Relaxed crystal structures

Li4BaP2 (R-3m), relaxed in r2SCAN:
{"group": "R-3m", "cell": {"a": 4.356, "c": 24.56}, "sites": [["Li", "6c", 0, 0, 0.1385], ["Li", "6c", 0, 0, 0.4345], ["Ba", "3a", 0, 0, 0], ["P", "6c", 0, 0, 0.242]]}

Cd3BeTe4 (I-42m), relaxed in r2SCAN:
{"group": "I-42m", "cell": {"a": 6.339, "c": 12.569}, "sites": [["Be", "2a", 0, 0, 0], ["Cd", "2b", 0, 0, 0.5], ["Cd", "4d", 0, 0.5, 0.25], ["Te", "8i", 0.2246, 0.2246, 0.1143]]}

Sc4GeTe4 (I4/m), relaxed in r2SCAN:
{"group": "I4/m", "cell": {"a": 9.119, "c": 5.911}, "sites": [["Sc", "8h", 0.2223, 0.4085, 0], ["Ge", "2b", 0, 0, 0.5], ["Te", "8h", 0.2974, 0.0953, 0]]}
